Relaxed structures: amorphous SiO2/HfO2 with an oxide layer of 75% Ra and 25% Po

Each slab has the added oxide between SiO2 below and HfO2 above. Learned potentials melted, quenched and relaxed it. DFT then relaxed only its middle, for up to 12 steps.

A slab (Hf24O106Po2Ra6Si24), relaxed in r2SCAN:
162
Lattice="10.5 0 0 0 10.5 0 0 0 30" pbc="T T F"
O 4.412 6.795 5.322
O 7.144 5.593 5.423
O 6.762 8.245 5.461
O 9.366 8.758 5.47
O 7.743 0.365 5.655
O 1.712 7.989 5.652
Si 6.051 6.814 5.836
O 9.973 4.476 5.904
O 1.966 5.513 5.857
Si 2.872 6.86 6.042
Si 7.913 9.271 6.05
O 7.751 3.126 6.2
Si 8.308 4.665 6.226
O 5.55 1.588 6.331
Si 0.274 8.526 6.289
Si 7.18 1.645 6.53
Si 0.908 4.649 6.763
O 0.64 10.018 6.781
O 3.124 0.401 6.882
O 1.903 3.441 7.286
Si 4.538 0.977 7.449
O 5.881 6.712 7.448
O 10.245 7.582 7.489
O 8.402 5.485 7.623
O 3.268 7.054 7.62
O 7.734 9.245 7.699
Si 1.796 0.036 7.752
O 4.245 4.676 7.824
O 7.498 1.3 8.108
O 0.429 5.288 8.196
Si 4.544 6.226 8.206
Si 3.195 3.532 8.298
Si 9.655 6.299 8.274
O 5.365 10.351 8.299
O 4.045 2.17 8.407
O 1.057 1.199 8.646
Si 6.973 10.341 8.657
O 2.264 9.379 8.797
O 9.031 6.738 9.673
O 2.77 3.995 9.775
O 4.775 6.445 9.773
Si 0.389 1.337 10.101
O 9.387 1.962 10.066
O 7.351 10.025 10.197
Si 1.69 9.169 10.354
O 0.405 10.233 10.521
O 8.257 4.378 10.731
O 1.03 7.721 10.733
O 1.249 2.341 11.038
Si 8.405 5.968 10.959
Si 1.851 3.852 11.079
O 0.791 5.079 11.115
Si 8.521 2.823 11.169
Si 5.363 6.859 11.219
O 6.992 6.663 11.321
O 7.168 1.988 11.448
O 2.792 9.608 11.413
O 5.09 8.414 11.467
O 4.905 0.573 11.652
Po 8.633 9.323 11.671
Si 0.639 6.548 11.867
O 9.45 6.557 12.079
O 5.13 3.287 12.156
Si 4.245 9.645 12.193
Si 5.762 1.796 12.289
O 4.68 5.889 12.315
O 2.713 4.044 12.432
O 9.411 2.904 12.506
O 9.629 0.272 12.609
Si 4.244 4.426 12.886
O 1.27 6.732 13.28
O 7.468 9.174 13.281
Si 9.714 1.663 13.539
O 5.944 1.456 13.841
O 4.193 9.437 13.758
O 0.538 1.906 14.343
O 8.418 1.585 14.485
O 4.271 4.471 14.482
Hf 7.131 0.032 14.795
Ra 1.418 4.562 14.922
Po 6.944 4.754 15.254
O 8.952 4.939 15.276
Ra 4.235 1.969 15.942
Ra 9.578 7.516 15.877
Ra 4.19 7.726 15.898
O 8.418 9.949 16.235
O 5.858 10.2 16.252
O 6.722 3.211 16.493
O 6.55 6.339 16.467
O 1.643 6.672 16.535
Ra 9.55 2.595 16.639
O 1.964 2.733 17.078
Ra 1.547 10.154 17.815
Hf 7.189 9.826 17.918
O 8.084 7.968 18.069
O 7.887 1.314 18.308
O 5.261 1.656 18.346
O 0.094 8.14 18.342
O 0.153 4.773 18.378
O 7.982 4.798 18.414
O 5.629 8.388 18.402
O 5.444 4.767 18.499
Hf 1.398 6.575 18.504
O 0.189 1.566 18.745
Hf 6.784 3.065 18.724
Hf 6.789 6.48 18.679
O 2.952 7.787 18.793
Hf 1.514 3.274 18.938
O 2.627 5.073 19.128
O 3.235 10.249 19.618
O 8.188 9.883 19.784
Hf 9.361 4.811 20.031
Hf 9.432 8.271 19.984
Hf 4.369 8.531 19.985
Hf 9.274 1.136 20.053
Hf 4.414 1.241 20.084
O 3.12 2.819 20.052
Hf 4.282 4.66 20.089
O 8.285 3.006 20.16
O 8.138 6.58 20.224
O 0.277 6.542 20.443
O 5.297 6.572 20.394
O 5.636 3.09 20.525
O 0.112 9.998 20.52
O 0.294 3.295 20.592
O 5.591 10.111 20.574
O 4.333 1.332 22.183
O 9.587 1.331 22.159
O 4.332 4.831 22.182
O 9.586 4.83 22.159
O 4.332 8.331 22.183
O 9.585 8.33 22.159
O 1.615 1.324 22.368
O 6.86 1.333 22.367
O 1.614 4.826 22.366
O 6.859 4.831 22.367
O 1.615 8.326 22.369
O 6.857 8.332 22.369
Hf 0.5 3.075 22.644
Hf 0.5 6.576 22.644
Hf 0.5 10.075 22.647
Hf 5.745 3.081 22.665
Hf 5.745 6.58 22.664
Hf 5.745 10.082 22.664
Hf 8.337 1.33 23.747
Hf 8.337 4.829 23.746
Hf 8.336 8.33 23.747
Hf 3.08 1.325 23.766
Hf 3.079 4.825 23.764
Hf 3.08 8.325 23.766
O 4.376 3.079 24.14
O 9.631 3.077 24.115
O 4.376 6.577 24.139
O 9.629 6.581 24.113
O 4.375 10.079 24.139
O 9.628 10.08 24.114
O 1.932 3.075 24.182
O 7.191 3.082 24.183
O 1.932 6.575 24.182
O 7.19 6.58 24.181
O 1.932 10.075 24.187
O 7.189 10.083 24.182

A slab (Hf24O106Po2Ra6Si24), relaxed in r2SCAN:
162
Lattice="10.5 0 0 0 10.5 0 0 0 30" pbc="T T F"
O 4.008 6.889 5.309
O 0.987 2.714 5.447
O 1.86 5.415 5.436
O 1.375 8.033 5.493
O 0.278 0.039 5.64
O 5.607 4.732 5.68
O 6.736 7.254 5.694
O 9.162 8.438 5.847
Si 2.464 6.873 5.906
O 5.872 1.86 6.03
Si 5.41 6.345 6.003
Si 0.933 4.253 6.069
Si 0.179 8.973 6.146
O 9.908 4.815 6.174
Si 1.073 1.298 6.299
O 6.916 9.828 6.293
O 2.594 0.757 6.52
Si 6.163 3.413 6.497
O 7.766 3.491 6.515
Si 7.649 8.38 6.485
Si 6.219 0.589 7.027
Si 8.824 4.387 7.315
O 2.664 7.051 7.526
O 1.383 4.031 7.598
O 5.21 6.527 7.602
O 4.829 0.07 7.723
O 0.377 8.959 7.745
O 0.527 1.597 7.829
Si 3.307 0.58 7.975
O 5.564 3.476 7.997
O 8.032 5.595 7.995
O 7.292 1.156 8.139
O 7.77 8.082 8.095
Si 3.836 6.4 8.453
O 3.392 2.081 8.598
Si 0.557 3.048 8.577
O 9.531 3.603 8.555
O 3.46 4.846 8.576
Si 4.21 3.451 8.861
O 2.446 10.055 8.937
Si 8.042 6.829 9.046
Si 1.089 9.207 9.156
Si 7.022 1.302 9.805
O 9.442 7.029 9.816
O 1.456 7.797 9.851
O 4.309 6.761 9.996
O 1.096 2.854 10.076
O 6.926 6.762 10.172
O 0.116 9.956 10.193
O 5.619 0.713 10.336
O 7.069 2.864 10.406
O 4.496 3.453 10.42
O 0.788 5.323 10.377
O 8.249 0.52 10.576
Si 0.355 6.858 10.584
Si 5.586 6.572 11.063
Si 0.765 3.97 11.228
Si 5.86 3.462 11.325
Si 9.566 10.43 11.312
Po 3.713 1.351 11.622
O 5.906 5.029 11.722
O 9.859 3.624 11.959
O 0.322 7.196 12.146
O 10.373 1.049 12.184
O 1.944 3.955 12.317
O 5.505 7.474 12.356
O 9.082 9.279 12.367
O 3.885 10.08 12.361
O 5.351 2.445 12.515
Si 9.758 2.351 13.024
Ra 6.443 10.104 13.003
O 2.77 1.789 13.463
Po 9.165 7.437 13.49
O 8.37 1.994 13.65
Si 1.994 3.204 13.792
Ra 1.811 9.476 13.958
O 0.434 2.729 14.145
Ra 4.809 6.037 14.619
O 7.901 8.571 14.748
O 0.006 7.623 14.835
O 2.729 4.103 14.852
O 5.475 8.991 15.435
O 3.042 7.575 15.719
O 2.953 10.492 16.045
Si 6.92 8.559 16.078
Ra 8.768 1.697 16.381
Ra 4.12 2.414 16.515
O 6.713 7.049 16.67
Hf 3.848 8.97 16.769
O 6.714 3.13 16.963
O 7.352 9.746 17.082
Ra 1.127 6.536 17.523
O 2.658 4.38 18.358
O 2.623 8.728 18.383
O 10.377 4.322 18.482
O 5.156 8.504 18.476
O 10.426 8.841 18.514
O 0.043 1.37 18.618
O 2.586 1.397 18.616
O 5.217 4.885 18.572
O 5.289 1.245 18.681
O 7.773 1.377 18.743
Hf 6.371 6.616 18.716
Hf 6.642 3.228 18.937
O 7.736 5.2 19.047
Hf 1.351 10.218 19.032
Hf 1.389 3.035 19.087
Hf 6.686 10.119 19.068
O 7.651 8.049 19.293
Hf 9.362 4.755 20.142
Hf 3.833 4.859 20.087
O 2.831 6.611 20.1
Hf 3.978 1.353 20.229
Hf 9.189 1.402 20.216
Hf 3.861 8.328 20.177
Hf 9.374 8.488 20.168
O 8.112 3.135 20.415
O 10.169 6.62 20.519
O 2.792 10.11 20.488
O 8.131 10.168 20.482
O 2.778 3.103 20.571
O 5.309 3.111 20.582
O 5.367 6.703 20.555
O 0.118 3.085 20.707
O 5.341 10.075 20.657
O 0.146 10.19 20.686
O 4.173 1.372 22.321
O 9.424 1.375 22.309
O 4.173 4.871 22.321
O 9.427 4.877 22.306
O 4.169 8.379 22.321
O 9.423 8.386 22.307
O 1.455 1.376 22.512
O 6.701 1.373 22.515
O 1.456 4.873 22.509
O 6.701 4.876 22.507
O 1.452 8.378 22.514
O 6.699 8.376 22.508
Hf 0.341 3.124 22.792
Hf 5.588 3.124 22.801
Hf 0.342 6.625 22.79
Hf 5.587 6.625 22.802
Hf 0.339 10.128 22.794
Hf 5.585 10.125 22.804
Hf 2.925 1.373 23.907
Hf 8.179 1.374 23.897
Hf 2.924 4.871 23.905
Hf 8.177 4.876 23.891
Hf 2.923 8.375 23.907
Hf 8.176 8.376 23.893
O 1.777 3.125 24.328
O 4.221 3.12 24.277
O 7.032 3.128 24.322
O 9.472 3.127 24.262
O 1.779 6.622 24.323
O 4.222 6.623 24.277
O 7.033 6.627 24.321
O 9.474 6.628 24.259
O 1.777 10.126 24.328
O 4.221 10.124 24.282
O 7.031 10.123 24.326
O 9.472 10.128 24.27

A slab (Hf24O106Po2Ra6Si24), relaxed in r2SCAN:
162
Lattice="10.5 0 0 0 10.5 0 0 0 30" pbc="T T F"
O 7.545 0.778 5.236
O 10.329 0.141 5.352
O 1.851 8.677 5.463
O 4.796 1.503 5.58
O 2.276 0.732 5.729
O 6.737 3.185 5.748
O 2.401 5.958 5.681
Si 8.825 0.057 5.964
Si 6.364 1.635 5.993
O 4.416 7.71 5.965
O 8.548 8.969 5.959
Si 2.773 7.508 6.117
Si 1.202 10.078 6.057
O 2.776 3.269 6.239
O 6.147 5.694 6.159
Si 3.366 1.736 6.346
Si 2.027 4.667 6.649
O 0.393 4.509 6.695
Si 6.69 4.343 6.86
O 9.346 6.672 6.9
Si 5.548 6.995 6.921
Si 8.456 7.984 7.225
O 8.212 4.478 7.403
O 6.854 7.806 7.433
O 8.913 0.657 7.496
Si 9.656 5.201 7.511
O 6.475 1.238 7.575
O 0.888 9.844 7.647
O 2.497 7.604 7.716
O 3.584 1.217 7.862
O 5.593 3.934 8.002
O 2.55 5.073 8.137
O 4.798 6.534 8.281
O 9.142 8.653 8.529
Si 7.773 1.135 8.558
Si 3.217 6.475 8.627
Si 0.05 9.358 8.95
O 10.115 5.268 9.059
Si 3.968 1.143 9.413
O 8.092 2.4 9.537
Si 5.361 3.746 9.573
O 7.447 10.458 9.638
O 5.191 2.161 9.786
O 10.383 0.162 9.906
O 0.86 8.29 9.897
O 4.432 10.157 9.871
O 6.731 4.468 10.11
O 2.994 6.581 10.199
O 2.696 1.573 10.309
O 4.113 4.365 10.41
Si 10.31 5.112 10.659
Si 7.762 3.379 10.854
O 1.351 4.629 10.937
Po 6.431 7.057 10.981
Si 2.855 5.22 11.096
O 9.191 4.074 11.208
Si 7.51 10.214 11.25
O 10.046 6.566 11.33
Si 10.354 0.204 11.533
Si 0.6 7.822 11.464
O 7.734 8.622 11.55
Si 4.683 9.846 11.475
O 4.907 8.252 11.67
O 6.072 0.106 11.896
O 8.781 0.568 11.877
Si 2.639 1.386 11.945
O 6.841 2.98 12.104
O 0.03 9.195 12.129
O 1 1.162 12.185
O 3.402 10.449 12.261
O 1.779 7.309 12.403
O 6.079 5.822 12.476
O 3.344 5.342 12.631
O 3.469 2.556 12.655
Hf 5.085 3.895 12.926
Si 2.497 6.523 13.73
O 3.626 7.416 14.365
O 1.497 5.727 14.642
O 5.25 4.103 14.721
Po 9.577 10.133 14.796
Ra 6.149 7.17 14.969
O 8.853 8.36 15.371
O 0.718 0.015 15.875
O 6.12 9.579 16.113
O 8.546 0.571 16.158
Ra 3.358 9.401 16.592
Ra 2.943 4.154 16.758
O 3.063 1.535 17.145
Ra 10.381 6.619 17.224
Hf 7.68 9.204 17.268
Ra 6.258 1.784 17.456
O 7.05 7.286 17.525
O 2.523 6.966 17.555
Hf 0.104 0.53 17.875
O 9.701 9.2 17.913
O 9.022 1.467 18.523
O 1.676 10.162 18.817
O 1.089 2.167 18.925
O 7.354 10.162 18.917
O 4.534 10.464 18.902
O 4.488 2.888 18.972
O 1.329 4.878 19.004
O 8.057 5.252 18.997
O 4.492 5.49 18.978
Hf 6.298 6.261 19.131
Hf 3.039 1.412 19.18
Hf 2.517 6.541 19.47
O 0.809 7.597 19.873
O 7.05 2.574 20.162
O 6.068 7.872 20.154
Hf 8.266 0.986 20.332
O 3.257 8.187 20.408
Hf 0.952 3.621 20.53
Hf 4.459 4.011 20.617
Ra 8.785 7.903 20.596
Hf 1.477 9.322 20.626
Hf 4.912 9.47 20.569
Hf 8.245 4.114 20.652
O 9.65 2.633 20.777
O 2.81 2.778 20.814
O 6.367 5.155 21.033
O 10.03 10.318 20.981
O 3.046 0.114 21.109
O 9.975 5.193 21.149
O 3 5.314 21.133
O 6.523 0.077 21.221
O 1.227 4.006 22.78
O 4.728 4.006 22.777
O 8.23 4.008 22.775
O 1.22 9.258 22.772
O 4.729 9.256 22.772
O 8.239 9.258 22.772
O 1.227 1.285 22.967
O 4.728 1.281 22.968
O 8.23 1.285 22.964
O 1.226 6.532 22.968
O 4.727 6.531 22.969
O 8.228 6.534 22.964
Hf 2.975 0.171 23.256
Hf 6.481 0.169 23.254
Hf 9.978 0.166 23.258
Hf 2.975 5.417 23.262
Hf 6.478 5.418 23.259
Hf 9.976 5.415 23.26
Hf 1.227 2.751 24.362
Hf 4.729 2.753 24.359
Hf 8.23 2.751 24.358
Hf 1.224 8.005 24.357
Hf 4.728 8.004 24.356
Hf 8.229 8.004 24.355
O 2.978 4.046 24.735
O 6.479 4.046 24.73
O 9.974 4.044 24.734
O 2.974 9.297 24.724
O 6.48 9.296 24.724
O 9.978 9.295 24.735
O 2.977 1.605 24.783
O 6.479 1.604 24.782
O 9.978 1.601 24.785
O 2.976 6.857 24.784
O 6.478 6.856 24.783
O 9.975 6.852 24.785

A slab (Hf24O106Po2Ra6Si24), relaxed in r2SCAN:
162
Lattice="10.5 0 0 0 10.5 0 0 0 30" pbc="T T F"
O 3.939 5.173 5.313
O 6.318 6.711 5.29
O 1.421 1.264 5.544
O 8.316 8.392 5.469
O 9.181 1.003 5.611
O 1.202 4.577 5.609
O 3.978 0.631 5.745
O 0.269 9.429 5.745
O 8.992 4.563 5.807
O 10.44 6.802 5.816
O 5.67 9.144 5.777
O 6.534 1.057 5.969
Si 5.37 5.598 5.982
Si 0.126 0.5 6.128
O 6.305 4.277 6.138
Si 6.825 8.054 6.052
Si 2.709 4.539 6.201
Si 9.786 8.22 6.175
Si 10.389 5.257 6.29
Si 5.329 0.082 6.42
Si 2.78 1.459 6.413
O 3.137 3.019 6.498
Si 7.97 1.132 6.692
Si 7.769 4.099 6.797
O 8.038 2.604 7.327
O 4.993 6.322 7.383
O 2.613 5.385 7.585
O 0.086 0.824 7.74
O 7.034 8.044 7.681
O 9.595 8.329 7.791
O 8.042 10.459 7.804
O 2.591 0.856 7.914
O 10.423 5.112 7.924
O 5.168 0.045 8.043
O 7.86 4.992 8.147
Si 3.793 6.082 8.426
Si 8.206 8.943 8.369
Si 1.27 0.757 8.841
Si 9.235 4.966 9.016
O 3.19 7.529 8.963
Si 5.128 10.248 9.611
O 4.362 5.261 9.664
O 0.94 9.951 9.758
O 1.33 1.98 9.874
O 9.304 3.605 9.9
O 8.141 8.903 9.956
O 3.519 10.279 9.965
O 9.048 6.159 10.119
Si 3.46 8.616 10.121
O 6.271 0.673 10.253
O 5.144 8.679 10.275
O 1.857 4.372 10.905
O 6.498 5.718 11.06
Si 1.627 2.852 11.216
Si 4.94 5.16 11.176
O 2.338 8.439 11.299
Si 8.024 5.962 11.395
Si 1.081 9.611 11.359
Si 9.191 3.253 11.486
O 5.163 3.57 11.486
Si 8.555 8.839 11.507
Si 6.923 0.947 11.72
O 8.021 2.136 11.722
O 10.16 8.809 11.692
O 2.955 2.238 12.045
O 0.132 2.789 12.054
O 8.698 4.687 12.208
O 8.105 7.404 12.191
O 7.711 10.07 12.19
O 4.12 5.949 12.293
Ra 1.145 6.176 12.424
O 1.351 0.14 12.481
Si 4.481 2.546 12.533
O 5.58 1.26 12.613
Ra 4.912 8.267 13.55
O 4.491 3.091 14.048
O 1.681 4.928 14.559
Po 2.174 0.302 14.769
O 2.517 8.85 14.751
Hf 3.538 4.684 14.922
O 6.84 9.496 15.062
O 4.511 6.349 15.239
O 0.351 0.482 15.507
Po 8.693 9.439 15.748
Ra 5.825 1.623 16.4
Ra 0.358 3.23 16.383
O 3.234 0.664 16.551
O 3.407 3.939 16.671
Ra 6.538 5.927 16.823
O 8.296 0.438 16.997
O 8.343 7.894 17.011
O 8.034 3.82 17.128
Ra 2.732 7.51 17.359
O 1.454 5.243 18.302
O 1.94 2.315 18.548
O 1.89 9.593 18.5
O 4.7 9.676 18.478
O 4.391 5.648 18.599
Hf 3.138 0.575 18.675
O 4.542 2.37 18.663
O 9.889 9.304 18.734
O 9.863 2.283 18.751
Hf 3.071 4.048 18.782
O 9.257 5.806 18.895
Hf 8.765 0.52 19.03
Hf 8.469 3.83 19.045
Hf 8.574 7.765 19.122
O 7.324 1.918 19.357
O 6.649 7.198 19.374
O 7.5 9.574 19.723
O 6.768 4.339 19.953
Hf 0.556 5.73 20.13
O 1.623 7.426 20.077
Hf 5.582 9.23 20.159
Hf 0.845 9.27 20.219
Hf 0.767 2.295 20.312
Hf 5.654 2.466 20.296
Hf 5.411 5.868 20.28
O 1.946 0.598 20.483
O 1.799 4.073 20.486
O 4.768 0.59 20.697
O 9.845 0.583 20.746
O 9.748 3.982 20.74
O 4.375 4.057 20.736
O 4.503 7.628 20.796
O 9.685 7.614 20.775
O 0.453 2.317 22.406
O 5.704 2.318 22.408
O 0.454 5.826 22.404
O 5.704 5.823 22.407
O 0.456 9.324 22.405
O 5.704 9.324 22.407
O 3.176 2.327 22.601
O 8.426 2.328 22.601
O 3.177 5.826 22.602
O 8.425 5.827 22.6
O 3.176 9.326 22.6
O 8.428 9.325 22.601
Hf 4.292 0.576 22.89
Hf 9.542 0.577 22.889
Hf 4.291 4.077 22.894
Hf 9.54 4.078 22.89
Hf 4.292 7.578 22.891
Hf 9.542 7.576 22.888
Hf 1.706 2.324 23.99
Hf 6.956 2.324 23.992
Hf 1.705 5.825 23.99
Hf 6.957 5.826 23.992
Hf 1.706 9.325 23.99
Hf 6.958 9.325 23.991
O 0.413 0.576 24.362
O 2.853 0.576 24.414
O 5.664 0.577 24.363
O 8.105 0.575 24.414
O 0.413 4.078 24.36
O 2.854 4.075 24.418
O 5.663 4.075 24.365
O 8.104 4.077 24.417
O 0.412 7.578 24.362
O 2.854 7.575 24.415
O 5.663 7.58 24.363
O 8.105 7.574 24.416

A slab (Hf24O106Po2Ra6Si24), relaxed in r2SCAN:
162
Lattice="10.5 0 0 0 10.5 0 0 0 30" pbc="T T F"
O 1.486 5.811 5.199
O 1.448 0.438 5.493
O 2.027 2.975 5.455
O 0.643 8.482 5.556
O 9.312 0.175 5.874
O 3.98 1.221 5.871
Si 1.259 4.335 5.913
O 6.756 0.891 6.036
O 10.128 4.132 5.952
Si 1.515 7.2 6.109
O 5.111 9.277 6.117
Si 0.287 9.986 6.115
Si 2.407 1.551 6.189
O 3.102 7.544 6.322
Si 5.26 0.381 6.441
Si 8.188 0.898 6.848
Si 4.492 8.036 7
O 7.865 5.227 7.129
O 8.543 2.497 7.175
Si 9.067 4.085 7.208
O 5.612 6.841 7.196
O 1.867 4.511 7.416
O 0.76 6.857 7.515
O 0.387 9.993 7.739
O 2.063 1.444 7.819
O 5.217 0.581 8.042
Si 6.961 6.324 7.995
O 8.077 10.421 8.194
Si 0.943 5.465 8.336
O 7.754 7.709 8.427
O 10.018 4.666 8.459
O 4.125 8.691 8.457
Si 0.948 0.635 8.74
Si 7.776 9.162 9.145
Si 4.861 9.972 9.15
O 6.583 5.387 9.29
O 10.301 1.648 9.357
O 6.278 9.407 9.744
O 1.532 5.746 9.803
O 8.146 3.194 9.876
O 1.676 0.001 10.005
O 8.886 9.248 10.273
Si 6.889 4.162 10.354
Po 2.929 7.142 10.398
Si 9.493 2.512 10.501
O 5.603 3.163 10.505
O 4.168 10.312 10.544
O 3.063 2.072 10.984
Si 2.781 0.491 11.068
O 10.482 3.629 11.161
Si 4.357 2.971 11.582
O 8.64 7.052 11.587
O 3.783 4.474 11.722
Si 9.172 8.58 11.737
O 9.033 1.599 11.8
O 7.296 4.801 11.771
O 0.299 8.721 11.914
O 2.955 6.805 12.42
O 2.446 10.256 12.475
Si 0.141 4.158 12.693
Si 8.108 5.928 12.661
O 4.754 2.239 12.923
O 8.464 9.335 12.926
Ra 6.236 0.062 13.011
Si 3.126 5.25 12.986
O 1.593 4.674 13.102
O 9.54 5.231 13.13
Si 1.035 9.546 13.108
Si 9.595 1.518 13.347
O 0.239 0.416 13.513
O 10.429 2.88 13.691
O 7.319 6.414 13.922
O 8.389 1.42 14.4
O 3.864 5.193 14.36
O 1.242 8.719 14.418
Ra 2.92 1.728 15.005
Ra 3.524 7.818 15.232
O 5.857 9.291 15.278
Ra 8.849 8.393 15.523
O 6.182 1.655 15.715
Si 7.821 1.593 15.991
Ra 6.209 4.786 15.968
Ra 0.398 4.739 16.415
O 8.131 0.17 16.711
O 8.34 2.933 16.695
O 3.497 10.175 16.726
O 8.33 6.319 16.832
O 2.669 3.228 16.856
O 2.3 6.54 16.975
Po 5.579 10.345 16.962
O 6.625 8.893 18.226
O 1.733 1.294 18.634
O 6.95 4.714 18.601
O 4.223 4.903 18.634
O 1.564 8.444 18.579
O 4.288 1.297 18.674
O 6.914 1.381 18.667
O 9.52 4.73 18.712
O 4.112 8.308 18.683
O 9.217 8.364 18.686
O 9.457 1.351 18.794
O 1.676 4.787 18.769
Hf 8.26 6.401 18.789
Hf 2.875 3.079 18.86
Hf 2.817 6.579 18.922
Hf 2.837 10.078 18.949
Hf 8.166 3.048 19.012
Hf 8.186 10.191 19.007
O 6.657 6.744 20.036
Hf 0.365 1.329 20.224
Hf 5.531 4.878 20.154
Hf 0.214 8.322 20.175
Hf 5.487 8.39 20.166
Hf 5.566 1.399 20.254
Hf 0.337 4.808 20.281
O 1.411 6.643 20.411
O 1.455 3.037 20.456
O 6.714 3.108 20.485
O 1.424 10.044 20.454
O 6.708 10.093 20.458
O 4.185 3.111 20.602
O 9.411 6.55 20.614
O 4.124 10.094 20.624
O 9.409 3.105 20.684
O 4.196 6.584 20.667
O 9.408 10.068 20.668
O 0.052 1.347 22.323
O 5.306 1.337 22.334
O 0.054 4.844 22.326
O 5.309 4.84 22.332
O 0.057 8.341 22.327
O 5.31 8.332 22.337
O 2.779 1.332 22.518
O 8.025 1.347 22.526
O 2.779 4.832 22.52
O 8.027 4.849 22.531
O 2.783 8.331 22.525
O 8.028 8.344 22.53
Hf 3.895 3.084 22.812
Hf 9.141 3.097 22.811
Hf 3.897 6.58 22.815
Hf 9.143 6.596 22.815
Hf 3.896 10.083 22.817
Hf 9.14 10.096 22.809
Hf 1.305 1.335 23.907
Hf 6.557 1.342 23.92
Hf 1.307 4.833 23.91
Hf 6.556 4.842 23.922
Hf 1.308 8.333 23.911
Hf 6.558 8.34 23.924
O 0.013 3.092 24.283
O 2.455 3.081 24.333
O 5.263 3.092 24.289
O 7.705 3.094 24.342
O 0.011 6.59 24.288
O 2.452 6.58 24.334
O 5.259 6.584 24.297
O 7.705 6.596 24.348
O 0.01 10.096 24.281
O 2.45 10.082 24.334
O 5.259 10.089 24.296
O 7.702 10.094 24.339

A slab (Hf24O106Po2Ra6Si24), relaxed in r2SCAN:
162
Lattice="10.5 0 0 0 10.5 0 0 0 30" pbc="T T F"
O 1.109 0.936 5.341
O 3.78 10.468 5.262
O 6.567 9.819 5.521
O 9.047 0.356 5.552
O 8.426 7.992 5.679
Si 2.573 0.771 6.022
Si 8.095 9.594 6.053
Si 10.237 1.318 6.176
O 10.096 2.97 6.186
O 6.473 6.124 6.178
Si 5.128 10.182 6.186
O 3.135 2.263 6.36
O 8.878 5.301 6.425
Si 7.968 6.648 6.535
O 5.051 3.951 6.706
O 5.435 1.147 6.868
Si 9.962 4.317 7.148
O 4.681 8.892 7.071
Si 4.541 2.48 7.156
Si 5.628 5.337 7.329
O 0.673 5.413 7.428
O 2.347 10.496 7.457
O 10.433 0.871 7.731
O 8.275 9.634 7.666
O 2.32 7.533 7.846
O 4.578 6.407 7.936
O 7.896 7.128 8.104
Si 3.906 7.888 8.085
Si 0.96 6.769 8.322
O 10.276 7.886 8.309
O 6.603 4.826 8.527
Si 1.273 0.52 8.562
O 9.624 3.639 8.595
Si 8.754 8.41 8.618
O 4.354 2.448 8.763
O 1.918 1.848 9.27
O 4.074 8.347 9.663
O 3.965 0.304 9.885
Si 3.418 1.814 9.867
O 1.111 6.255 9.851
O 0.89 10.124 9.884
Si 6.626 5.233 10.111
O 6.414 9.382 10.112
Si 9.209 3.647 10.159
O 8.685 8.381 10.198
Si 4.853 9.608 10.397
O 6.49 6.801 10.5
O 8.114 4.786 10.591
O 8.527 2.271 10.658
O 5.377 4.512 10.841
O 0.094 3.976 10.918
Si 7.251 8.182 10.888
O 2.735 4.868 11.131
Si 1.11 5.218 11.141
O 3.693 2.499 11.28
Si 0.422 10.305 11.498
Si 4.045 4.04 11.643
O 9.287 10.482 11.567
Si 8.444 1.294 11.968
O 4.801 9.67 12.028
O 0.981 1.223 12.114
Ra 2.821 7.599 12.105
O 6.901 0.914 12.349
O 0.761 6.058 12.427
O 7.473 8.283 12.446
O 0.923 9.128 12.424
Si 5.621 0.188 13.113
O 9.219 2.024 13.212
O 4.315 4.242 13.208
Si 0.413 1.983 13.462
O 0.953 3.448 13.651
O 4.598 1.176 13.782
O 5.818 6.978 13.961
Si 6.951 8.133 14
Ra 9.422 5.096 14.078
O 6.215 9.629 14.231
O 0.661 1.14 14.844
Po 3.585 2.998 14.766
O 8.189 7.922 14.966
Po 4.078 6.926 15.357
Ra 0.16 8.943 15.471
O 3.379 5.028 15.718
O 5.14 2.844 15.915
O 0.206 6.253 16.012
Ra 6.748 0.654 16.673
O 1.73 3.408 16.688
Hf 0.228 1.949 16.76
O 5.345 7.301 16.767
O 9.333 3.263 16.851
O 2.726 7.242 16.919
O 9.483 0.338 16.972
Hf 1.542 5.411 17.115
Ra 8.419 6.921 17.803
Ra 4.074 3.399 18.413
O 0.15 5.007 18.611
O 7.665 9.3 18.556
O 2.529 1.138 18.677
Hf 4.114 7.164 18.684
O 0.071 1.806 18.813
O 5.365 5.629 18.759
O 10.409 8.922 18.807
O 5.326 1.178 18.861
O 5.158 8.889 18.856
Hf 9.236 3.489 18.978
O 2.542 5.749 19.009
O 7.96 1.893 19.101
Hf 9.161 10.498 19.123
O 7.81 4.713 19.293
O 2.709 8.53 19.389
Hf 3.788 10.329 19.498
Hf 1.402 1.68 20.419
Hf 1.19 5.099 20.426
O 7.598 7.12 20.386
Hf 1.062 8.817 20.437
Hf 6.604 8.816 20.375
Hf 6.47 1.586 20.461
O 2.344 3.429 20.51
Hf 6.372 5.481 20.465
O 5.626 3.475 20.822
O 10.243 3.556 20.826
O 7.758 10.466 20.764
O 10.406 0.07 20.855
O 0.373 6.962 20.892
O 5.007 7.083 20.863
O 2.445 0.026 20.977
O 5.176 10.475 21.01
O 1.099 1.759 22.573
O 6.352 1.76 22.579
O 1.102 5.255 22.572
O 6.351 5.261 22.58
O 1.101 8.757 22.573
O 6.354 8.757 22.578
O 3.826 1.762 22.775
O 9.072 1.761 22.767
O 3.824 5.263 22.774
O 9.074 5.263 22.766
O 3.824 8.764 22.775
O 9.076 8.761 22.767
Hf 4.94 0.012 23.067
Hf 10.189 0.012 23.055
Hf 4.94 3.514 23.064
Hf 10.188 3.511 23.053
Hf 4.938 7.014 23.066
Hf 10.19 7.011 23.054
Hf 2.353 1.761 24.16
Hf 7.606 1.759 24.161
Hf 2.352 5.259 24.16
Hf 7.607 5.261 24.161
Hf 2.351 8.76 24.161
Hf 7.608 8.758 24.161
O 1.06 0.011 24.528
O 6.314 0.01 24.536
O 1.059 3.512 24.528
O 6.312 3.514 24.536
O 1.058 7.011 24.528
O 6.312 7.016 24.535
O 3.5 0.012 24.59
O 8.755 0.01 24.583
O 3.501 3.512 24.588
O 8.753 3.511 24.58
O 3.498 7.012 24.589
O 8.755 7.01 24.584
